Relaxed surfaces of Ca4Fe14O25 (R32)

Miller indices refer to the conventional cell with roughly a = 6.0 Å, c = 47.4 Å. A slab's termination, or an adsorbate's site, needn't be the most stable one. Unless it was free, the lattice is the bulk crystal's, which may come from another functional.

A (01-15) slab (12 Ca, 42 Fe and 75 O atoms, net moment 58.8 μB), relaxed in r2SCAN+U with the first 63 atoms held:
129
Lattice="6.0018 0 0 2.9892 18.1092 0 0 0 30.0209" pbc="T T F"
O 3.964 3.511 11.986
O 3.002 0.578 12.073
O 5.943 0.492 12.17
O 7.221 7.828 12.19
Fe 4.422 17.384 12.323
Fe 3 8.369 12.372
O 5.991 15.908 12.406
Fe 7.507 17.338 12.408
O 2.993 15.851 12.501
Fe 4.031 5.327 12.685
O 6.012 5.335 12.669
O 5.996 12.91 12.872
Fe 3 2.283 12.999
Fe 4.509 11.424 12.967
O 2.992 12.853 12.968
Fe 7.426 11.376 13.051
O 1.238 2.85 13.199
O 5.934 10.163 13.209
O 2.997 10.073 13.3
O 3.965 7.141 13.385
Fe 5.995 14.579 13.781
Fe 0.985 4.51 14.183
Ca 6 8.09 14.191
O 4.414 17.473 14.241
O 3.014 4.695 14.335
O 7.631 17.416 14.332
Ca 6 1.288 14.433
Fe 3.049 16.151 14.583
O 3.805 2.015 14.666
O 4.399 14.584 14.835
O 7.592 14.583 14.833
Fe 2.994 13.137 14.969
O 4.399 11.691 15.103
O 7.594 11.688 15.104
O 6.8 6.115 15.269
Fe 3.052 10.121 15.353
Ca 3 6.875 15.506
O 5.98 3.464 15.613
O 1.635 8.85 15.605
Ca 3.003 0.076 15.743
Fe 3.99 3.659 15.745
O 4.419 8.801 15.696
Fe 5.996 11.695 16.155
O 0.966 1.025 16.549
O 2.993 16.201 16.636
O 5.934 16.115 16.733
O 4.222 5.342 16.753
Fe 6.004 5.883 16.935
Fe 7.426 14.898 16.886
O 2.993 13.422 16.969
Fe 4.508 14.851 16.971
O 5.996 13.364 17.064
Fe 1.033 2.841 17.248
O 3.014 2.849 17.232
O 2.997 10.424 17.435
Fe 1.511 8.938 17.529
O 5.996 10.366 17.531
Fe 4.428 8.89 17.614
Fe 2.991 17.906 17.562
O 4.241 0.364 17.762
O 2.936 7.677 17.772
O 0.967 4.655 17.948
O 6.001 7.587 17.862
O 2.929 2.88 7.49
O 5.939 3.033 7.483
O 5.971 0.435 7.757
Fe 4.426 1.682 7.784
Fe 1.485 1.678 7.86
O 2.98 0.34 7.999
Fe 5.739 4.559 8.398
O 4.193 5.538 8.586
Fe 2.992 17.46 9.311
O 4.398 1.922 9.702
Ca 2.921 3.753 9.709
O 1.61 1.828 9.804
Ca 3.046 10.738 9.798
Fe 4.089 6.88 9.861
Fe 3.037 0.505 9.956
O 6.754 4.584 9.953
O 5.875 7.222 10.079
O 4.63 16.993 10.283
O 7.352 16.999 10.278
O 3.57 8.669 10.503
Fe 6.004 15.595 10.499
O 4.669 14.113 10.553
O 7.41 14.11 10.567
O 7.302 11.198 10.861
Fe 6.074 12.744 10.93
O 4.647 11.362 11
O 2.956 5.918 11.109
Ca 5.934 9.334 11.055
Ca 5.986 2.565 11.186
Fe 6.965 6.126 11.194
Fe 3.038 14.219 11.549
Fe 3.01 12.074 18.413
Fe 4.012 2.031 18.741
Ca 3.015 5.36 18.693
O 6.022 2.207 18.836
O 7.415 14.952 18.859
Fe 6.028 13.565 19.04
O 4.612 14.869 18.965
Ca 5.982 16.877 19.017
O 3.844 17.6 19.161
Fe 6.007 10.694 19.436
O 4.661 12.101 19.351
O 7.365 12.121 19.366
O 4.595 9.22 19.639
O 7.396 9.224 19.636
O 3.886 3.577 19.911
O 3.003 0.938 20.044
Fe 6.016 7.745 20.002
O 1.561 6.5 20.133
O 4.464 6.527 20.079
Ca 6.025 4.35 20.151
Fe 2.99 8.114 20.197
Fe 1.021 1.23 20.267
Ca 2.899 15.95 20.334
O 1.357 2.89 21.117
O 6.909 16.8 21.139
O 5.936 0.282 21.475
Fe 4.168 0.402 21.49
Fe 3.069 3.363 21.649
O 3.01 7.742 22.042
O 5.992 7.747 21.961
Fe 1.492 6.405 22.111
Fe 4.507 6.44 22.085
O 3.026 5.159 22.34
O 5.957 5.26 22.289
O 3.856 1.853 22.413

A (0 1 -1 11) slab (16 Ca, 56 Fe and 100 O atoms, net moment 78 μB), relaxed in r2SCAN+U with the first 73 atoms held:
172
Lattice="6.0018 0 0 2.9838 24.82 0 0 0 29.3528" pbc="T T F"
O 3.009 9.223 11.839
O 4.585 19.433 11.796
O 7.392 19.436 11.796
O 3.96 11.847 11.855
Fe 5.987 20.83 12.203
O 0.96 4.996 12.549
O 5.975 7.608 12.575
O 4.583 22.225 12.609
O 7.392 22.224 12.611
Fe 3.985 7.741 12.77
O 5.928 14.722 12.803
Fe 2.987 19.053 12.776
O 2.992 14.605 12.854
Fe 5.998 3.481 13.039
Ca 5.995 12.433 12.954
Fe 4.503 15.984 13.041
Fe 6.042 23.775 12.952
O 4.423 0.31 13.121
Fe 7.421 15.908 13.101
O 1.638 0.223 13.185
O 6.795 10.2 13.229
O 4.236 3.935 13.433
O 5.99 17.401 13.499
O 2.987 17.312 13.567
Ca 2.995 10.82 13.73
Fe 1.027 6.427 13.867
O 3.008 6.441 13.854
Ca 2.997 2.029 14.007
O 2.987 20.272 14.235
O 5.985 20.36 14.168
O 4.217 8.935 14.326
O 0.801 2.619 14.491
O 1.63 12.62 14.547
O 4.414 12.541 14.614
Fe 4.417 21.763 14.634
Fe 5.998 9.372 14.694
Fe 7.501 21.688 14.696
Ca 6.001 0.42 14.779
Fe 3.047 13.895 14.781
O 2.925 22.951 14.939
O 5.986 23.067 14.88
Fe 3.984 5.117 14.959
Fe 5.99 18.618 14.958
O 4.394 15.447 15.125
O 7.589 15.443 15.125
O 6.012 5.233 15.168
O 0.962 7.857 15.185
Fe 2.989 16.84 15.532
O 3.964 1.007 15.878
O 2.977 3.618 15.904
O 4.393 18.235 15.94
O 7.587 18.236 15.938
Fe 0.987 3.751 16.099
O 2.93 10.732 16.132
Fe 5.991 15.064 16.105
O 5.995 10.616 16.183
Ca 2.997 8.444 16.283
Fe 3.044 19.785 16.281
Fe 4.423 11.918 16.431
Fe 1.505 11.994 16.37
Fe 5.983 24.312 16.369
O 4.408 21.141 16.45
O 7.626 21.054 16.514
O 3.797 6.21 16.558
O 2.992 13.411 16.828
O 4.222 24.766 16.762
O 5.99 13.322 16.896
Ca 5.998 6.83 17.059
Fe 4.031 2.438 17.196
O 6.012 2.452 17.183
Ca 2.982 22.859 17.336
O 2.987 16.37 17.497
O 5.991 16.282 17.564
O 3.061 3.575 7.667
O 5.907 3.585 7.686
Fe 1.498 4.833 8.037
Fe 4.496 4.785 8.044
O 4.318 20.849 7.978
O 7.683 20.855 7.962
O 3.054 6.03 8.227
O 5.855 5.956 8.251
Fe 3.001 21.958 8.287
O 4.319 23.402 8.548
O 7.683 23.401 8.551
O 5.978 12.939 8.653
Fe 4.141 12.745 8.762
Fe 3.001 24.723 8.968
O 1.379 1.375 9.3
O 4.627 1.355 9.31
Fe 3.01 2.536 9.293
O 4.049 8.916 9.279
O 2.838 11.453 9.285
Fe 5.999 23.015 9.383
O 2.993 18.729 9.463
Fe 6.007 2.856 9.559
Fe 3.061 7.458 9.571
Fe 7.011 11.748 9.63
O 6.003 18.654 9.561
Fe 4.477 19.904 9.635
Fe 7.515 19.914 9.614
O 1.526 4.104 9.832
O 3.689 14.3 9.847
Ca 3.037 16.592 9.756
O 4.484 4.037 9.909
O 1.354 7.806 10.194
O 2.991 21.359 10.238
O 5.996 21.329 10.252
Ca 5.945 14.74 10.43
Fe 4.03 10.292 10.463
O 6.056 10.411 10.544
Ca 5.981 6.127 10.622
O 5.992 24.245 10.919
O 2.993 24.328 10.903
O 7.225 12.993 11.107
O 3.843 6.623 11.15
O 7.374 16.467 11.208
O 4.637 16.592 11.23
Fe 4.479 0.862 11.302
Fe 1.511 0.822 11.356
O 2.965 2.155 11.401
Fe 3.028 13.365 11.371
Fe 6.036 17.94 11.363
O 6.012 2.211 11.595
Ca 2.998 4.605 11.603
Fe 7.028 9.069 11.572
Fe 2.987 22.553 11.641
O 1.237 4.914 17.658
O 6.866 23.517 17.787
O 1.404 8.478 17.912
O 4.631 8.563 17.859
Fe 4.463 17.69 17.972
Fe 7.426 17.795 17.97
Fe 3.014 5.456 18.068
Fe 0.992 1.165 18.206
Fe 6.035 9.882 18.203
O 5.893 18.931 18.246
Ca 6.004 21.283 18.172
Fe 3.017 14.562 18.316
O 2.97 19.034 18.251
O 2.93 1.35 18.47
O 4.638 11.489 18.489
O 7.356 11.497 18.502
O 3.987 3.874 18.599
Fe 6.003 12.875 18.78
Fe 2.997 10.69 19.21
O 4.65 14.26 19.258
O 7.392 14.301 19.277
O 2.982 24.686 19.267
Ca 6.005 4.438 19.4
Fe 6.025 15.676 19.409
O 3.811 21.799 19.356
Fe 6.906 24.682 19.392
O 2.954 6.537 19.564
O 5.925 6.615 19.696
Fe 1.468 7.943 19.741
Fe 4.485 7.983 19.695
O 4.631 16.944 19.834
O 7.288 17.135 19.91
Fe 2.848 20.243 19.865
O 5.993 9.232 20.072
O 7.107 20.616 20.082
O 0.841 2.408 20.159
Ca 2.989 2.779 20.29
O 2.984 9.104 20.262
O 5.856 23.539 20.266
Ca 5.812 18.923 20.529
Fe 4.114 23.261 20.489
O 4.207 1.166 20.919
Fe 6.015 0.933 21.043
Ca 3.017 17.19 21.165
O 3.663 19.231 21.204
O 3.559 24.276 21.9
